Relaxed structures: P63/mcm Hf5Ge3(0001) on Fm-3m Au(111)

1 cell of Hf5Ge3(0001) on 7 of Au(111), with [11-20] along [2-31]; the film is strained by −3.0% and −3.0% in the plane and +1.4% along its normal. The learned potential PET-MAD placed the film on the substrate, for up to three pairs of terminations. DFT then relaxed up to 6 Å on each side of the interface, with the rest of the substrate held and the rest of the film rigid, and the same atoms of each slab alone.

The interface (35 Au, 15 Ge and 25 Hf atoms), relaxed in r2SCAN+rVV10:
75
Lattice="-1.4537 7.5535 0 -5.8147 -5.0357 0 0 0 38.4" pbc="T T F"
Au -5.813 -3.36 7.194
Au -4.359 -0.842 7.194
Au -1.452 -0.842 7.194
Au -5.813 1.676 7.194
Au -2.906 1.676 7.194
Au -4.359 4.194 7.194
Au -1.452 4.194 7.194
Au -4.361 -2.522 9.621
Au -5.814 -0.004 9.621
Au -2.907 -0.004 9.621
Au -4.361 2.514 9.621
Au -1.454 2.514 9.621
Au -2.907 5.032 9.621
Au -1.453 7.55 9.621
Au -5.815 -1.679 11.992
Au -2.907 -1.679 11.992
Au -4.361 0.839 11.992
Au -1.454 0.839 11.992
Au -5.815 3.357 11.992
Au -2.907 3.357 11.992
Au -1.454 5.875 11.992
Au -5.813 -5.017 14.232
Au -4.417 -0.906 14.215
Au -4.336 2.352 14.324
Au -1.147 2.65 14.308
Au -3.343 5.186 14.452
Au -6.622 0.167 15.461
Au -2.494 0.548 15.46
Au -4.249 -3.239 15.703
Au -2.521 3.168 16.628
Au -0.379 -0.295 17.025
Au -4.496 -0.49 17.053
Au -4.967 2.435 17.74
Au -3.956 5.254 17.746
Au -5.86 -2.735 17.831
Hf -2.539 0.88 18.344
Hf -1.103 4.988 18.342
Ge -1.68 -1.332 20.025
Ge -4.886 1.161 20.027
Hf -5.429 -4.582 20.084
Hf -4.373 -1.518 20.07
Ge -1.157 2.701 20.117
Hf -3.757 3.601 20.198
Hf -2.578 0.829 21.354
Hf -1.118 5.052 21.352
Hf -5.827 -2.734 22.823
Hf -2.575 -2.108 22.835
Ge -4.596 -0.385 22.79
Ge -0.498 -0.304 22.794
Hf -5.111 2.316 22.838
Ge -2.606 3.201 22.817
Hf -2.563 0.835 24.203
Hf -1.109 5.032 24.202
Hf -5.472 -4.622 25.599
Hf -4.378 -1.47 25.599
Ge -1.734 -1.389 25.597
Ge -4.901 1.228 25.597
Ge -1.05 2.662 25.597
Hf -3.65 3.558 25.597
Hf -2.563 0.833 27.01
Hf -1.107 5.032 27.011
Hf -5.821 -2.735 28.37
Hf -2.57 -2.109 28.373
Ge -4.591 -0.376 28.426
Ge -0.497 -0.314 28.426
Hf -5.107 2.321 28.373
Ge -2.594 3.197 28.423
Hf -2.563 0.838 29.933
Hf -1.111 5.032 29.933
Hf -5.424 -4.58 31.068
Hf -4.366 -1.542 31.059
Hf -3.715 3.583 31.064
Ge -1.726 -1.378 31.182
Ge -4.898 1.213 31.171
Ge -1.065 2.667 31.178

The strained slab of P63/mcm Hf5Ge3(0001) alone (15 Ge and 25 Hf atoms), relaxed in r2SCAN+rVV10:
40
Lattice="-1.4537 7.5535 0 -5.8147 -5.0357 0 0 0 25.92" pbc="T T F"
Hf -2.533 0.806 6.639
Hf -1.139 5.061 6.641
Ge -1.714 -1.371 7.941
Ge -4.883 1.178 7.855
Ge -1.098 2.681 7.857
Hf -5.427 -4.587 8.273
Hf -4.372 -1.544 8.305
Hf -3.726 3.579 8.296
Hf -2.566 0.846 9.452
Hf -1.096 5.026 9.452
Ge -4.579 -0.391 10.9
Ge -0.482 -0.305 10.889
Ge -2.607 3.205 10.902
Hf -5.813 -2.736 10.955
Hf -2.56 -2.105 10.957
Hf -5.104 2.316 10.955
Hf -2.554 0.836 12.297
Hf -1.1 5.033 12.297
Hf -5.463 -4.62 13.693
Hf -4.369 -1.468 13.693
Ge -1.725 -1.387 13.691
Ge -4.892 1.23 13.691
Ge -1.041 2.664 13.691
Hf -3.641 3.56 13.691
Hf -2.554 0.835 15.105
Hf -1.098 5.034 15.105
Hf -5.812 -2.733 16.464
Hf -2.561 -2.107 16.468
Ge -4.582 -0.374 16.521
Ge -0.487 -0.312 16.52
Hf -5.098 2.323 16.467
Ge -2.585 3.199 16.517
Hf -2.554 0.84 18.027
Hf -1.101 5.034 18.027
Hf -5.415 -4.578 19.162
Hf -4.357 -1.54 19.153
Hf -3.705 3.584 19.159
Ge -1.716 -1.376 19.276
Ge -4.889 1.214 19.266
Ge -1.056 2.669 19.272

The interface (35 Au, 15 Ge and 25 Hf atoms), relaxed in r2SCAN+rVV10:
75
Lattice="-1.4537 7.5535 0 -5.8147 -5.0357 0 0 0 38.4" pbc="T T F"
Au -5.813 -3.36 6.753
Au -4.359 -0.842 6.753
Au -1.452 -0.842 6.753
Au -5.813 1.676 6.753
Au -2.906 1.676 6.753
Au -4.359 4.194 6.753
Au -1.452 4.194 6.753
Au -4.361 -2.522 9.181
Au -5.814 -0.004 9.181
Au -2.907 -0.004 9.181
Au -4.361 2.514 9.181
Au -1.454 2.514 9.181
Au -2.907 5.032 9.181
Au -1.453 7.55 9.181
Au -5.815 -1.679 11.552
Au -2.907 -1.679 11.552
Au -4.361 0.839 11.552
Au -1.454 0.839 11.552
Au -5.815 3.357 11.552
Au -2.907 3.357 11.552
Au -1.454 5.875 11.552
Au -1.608 -0.874 13.895
Au -4.466 -0.815 13.906
Au -2.867 1.58 13.905
Au -5.739 1.772 13.905
Au -4.23 4.089 13.893
Au -1.406 4.361 13.901
Au -5.811 -3.357 14.372
Au -3.652 -2.249 16.112
Au -2.055 2.993 16.123
Au -1.57 6.765 16.121
Au -5.572 -0.358 16.736
Au -2.73 0.368 16.72
Au -4.777 2.453 16.724
Hf -5.812 -3.377 17.313
Au -2.926 5.02 17.689
Hf -3.964 -1.076 19.096
Ge -1.481 -0.146 19.116
Hf -6.195 1.426 19.085
Hf -2.914 2.105 19.094
Ge -4.96 3.791 19.112
Ge -0.818 3.847 19.119
Hf -5.809 -3.377 20.377
Hf -2.902 5.014 20.436
Ge -3.79 -2.148 21.853
Hf -5.807 -0.439 21.866
Hf -2.541 0.186 21.853
Hf -4.719 2.703 21.854
Ge -2.071 2.788 21.853
Ge -1.392 6.847 21.853
Hf -5.81 -3.378 23.241
Hf -2.904 5.012 23.254
Hf -3.992 -1.074 24.652
Ge -1.507 -0.169 24.652
Hf -6.18 1.446 24.654
Hf -2.904 2.078 24.654
Ge -4.93 3.778 24.652
Ge -0.822 3.876 24.652
Hf -5.813 -3.379 26.048
Hf -2.904 5.015 26.047
Hf -5.805 -0.445 27.431
Hf -2.559 0.205 27.422
Hf -4.734 2.686 27.428
Ge -3.761 -2.17 27.487
Ge -2.078 2.828 27.493
Ge -1.435 6.829 27.493
Hf -5.817 -3.379 28.869
Hf -2.91 5.022 29.038
Hf -4.038 -0.993 30.054
Hf -6.101 1.451 30.062
Hf -2.938 2.007 30.066
Ge -4.889 3.851 30.526
Ge -0.913 3.891 30.542
Ge -1.471 -0.252 30.557
Hf -5.822 -3.374 31.666

The strained slab of P63/mcm Hf5Ge3(0001) alone (15 Ge and 25 Hf atoms), relaxed in r2SCAN+rVV10:
40
Lattice="-1.4537 7.5535 0 -5.8147 -5.0357 0 0 0 28" pbc="T T F"
Hf -5.804 -3.387 7.025
Ge -1.467 -0.214 8.182
Ge -4.91 3.814 8.193
Ge -0.865 3.857 8.192
Hf -4.011 -1.015 8.607
Hf -6.105 1.423 8.601
Hf -2.936 2.02 8.604
Hf -2.902 5.007 9.604
Hf -5.807 -3.39 9.795
Ge -3.76 -2.16 11.186
Hf -5.806 -0.46 11.228
Hf -2.535 0.187 11.228
Hf -4.728 2.699 11.225
Ge -2.082 2.808 11.184
Ge -1.409 6.812 11.183
Hf -5.81 -3.388 12.591
Hf -2.901 5.003 12.587
Hf -3.989 -1.083 14.007
Ge -1.504 -0.178 14.007
Hf -6.176 1.437 14.009
Hf -2.9 2.069 14.009
Ge -4.927 3.769 14.007
Ge -0.819 3.868 14.007
Hf -5.81 -3.388 15.403
Hf -2.901 5.006 15.402
Ge -3.758 -2.179 16.843
Hf -5.801 -0.454 16.787
Hf -2.555 0.196 16.778
Hf -4.731 2.678 16.783
Ge -2.074 2.819 16.848
Ge -1.431 6.82 16.849
Hf -5.814 -3.388 18.224
Hf -2.906 5.013 18.394
Hf -4.035 -1.002 19.409
Hf -6.097 1.442 19.417
Hf -2.935 1.998 19.422
Ge -1.468 -0.261 19.912
Ge -4.886 3.842 19.881
Ge -0.91 3.882 19.897
Hf -5.818 -3.383 21.021

The interface (35 Au, 15 Ge and 25 Hf atoms), relaxed in r2SCAN+rVV10:
75
Lattice="-1.4537 7.5535 0 -5.8147 -5.0357 0 0 0 38.4" pbc="T T F"
Au -5.813 -3.36 6.96
Au -4.359 -0.842 6.96
Au -1.452 -0.842 6.96
Au -5.813 1.676 6.96
Au -2.906 1.676 6.96
Au -4.359 4.194 6.96
Au -1.452 4.194 6.96
Au -4.361 -2.522 9.387
Au -5.814 -0.004 9.387
Au -2.907 -0.004 9.387
Au -4.361 2.514 9.387
Au -1.454 2.514 9.387
Au -2.907 5.032 9.387
Au -1.453 7.55 9.387
Au -5.815 -1.679 11.758
Au -2.907 -1.679 11.758
Au -4.361 0.839 11.758
Au -1.454 0.839 11.758
Au -5.815 3.357 11.758
Au -2.907 3.357 11.758
Au -1.454 5.875 11.758
Au -4.358 -0.834 14.115
Au -2.932 1.685 14.087
Au -4.342 4.222 14.088
Au -1.437 4.177 14.083
Au -5.761 -3.383 14.167
Au -1.448 -0.776 14.157
Au -5.86 1.658 14.17
Au -1.469 2.474 16.431
Au -4.39 2.556 16.437
Au -2.85 5.061 16.424
Au -4.273 -2.48 16.548
Au -5.824 -0.09 16.55
Au -2.981 0.054 16.553
Au -5.815 -5.025 16.782
Ge -2.043 1.142 18.832
Ge -5.246 3.712 18.824
Ge -1.417 5.199 18.829
Hf -5.833 -2.106 18.889
Hf -2.526 -1.493 18.888
Hf -4.708 1.063 18.895
Hf -7.262 2.511 20.092
Hf -2.904 3.353 20.07
Hf -3.997 -2.727 21.642
Hf -6.166 -0.215 21.648
Hf -2.907 0.412 21.648
Ge -4.928 2.128 21.594
Ge -0.831 2.212 21.59
Ge -2.952 5.718 21.591
Hf -7.265 2.514 22.994
Hf -2.902 3.353 22.989
Hf -5.813 -2.103 24.407
Hf -2.538 -1.476 24.405
Hf -4.719 1.049 24.407
Ge -2.075 1.13 24.405
Ge -5.242 3.748 24.405
Ge -1.391 5.182 24.405
Hf -7.264 2.515 25.801
Hf -2.904 3.353 25.8
Hf -3.992 -2.731 27.224
Hf -6.176 -0.212 27.222
Hf -2.9 0.42 27.224
Ge -4.929 2.129 27.194
Ge -0.828 2.214 27.19
Ge -2.95 5.721 27.188
Hf -7.266 2.516 28.652
Hf -2.904 3.356 28.651
Hf -5.785 -2.072 29.822
Hf -2.58 -1.457 29.82
Hf -4.715 1.011 29.822
Ge -2.05 1.161 30.179
Ge -5.237 3.712 30.18
Ge -1.431 5.196 30.18
Hf -0.002 0 31.455
Hf -2.906 3.358 31.454

The strained slab of P63/mcm Hf5Ge3(0001) alone (15 Ge and 25 Hf atoms), relaxed in r2SCAN+rVV10:
40
Lattice="-1.4537 7.5535 0 -5.8147 -5.0357 0 0 0 25.92" pbc="T T F"
Ge -2.091 1.127 6.534
Ge -5.249 3.758 6.538
Ge -1.389 5.178 6.545
Hf -5.794 -2.082 6.824
Hf -2.573 -1.462 6.818
Hf -4.721 1.018 6.823
Hf -0.004 0 7.85
Hf -2.911 3.352 7.851
Ge -4.938 2.134 9.413
Ge -0.841 2.211 9.414
Ge -2.955 5.72 9.41
Hf -4.001 -2.73 9.469
Hf -6.182 -0.212 9.474
Hf -2.911 0.417 9.469
Hf -0.004 -0.003 10.808
Hf -2.911 3.355 10.809
Hf -5.822 -2.101 12.232
Hf -2.547 -1.474 12.231
Hf -4.728 1.051 12.232
Ge -2.085 1.132 12.231
Ge -5.252 3.75 12.231
Ge -1.4 5.184 12.231
Hf -0.005 0 13.627
Hf -2.914 3.355 13.626
Hf -4.002 -2.728 15.05
Hf -6.186 -0.21 15.047
Hf -2.909 0.422 15.049
Ge -4.939 2.131 15.019
Ge -0.837 2.216 15.015
Ge -2.96 5.723 15.014
Hf -0.007 0 16.477
Hf -2.913 3.358 16.477
Hf -5.794 -2.07 17.648
Hf -2.589 -1.455 17.646
Hf -4.725 1.013 17.648
Ge -2.06 1.163 18.005
Ge -5.246 3.714 18.006
Ge -1.44 5.198 18.006
Hf -0.011 0.002 19.28
Hf -2.916 3.36 19.28
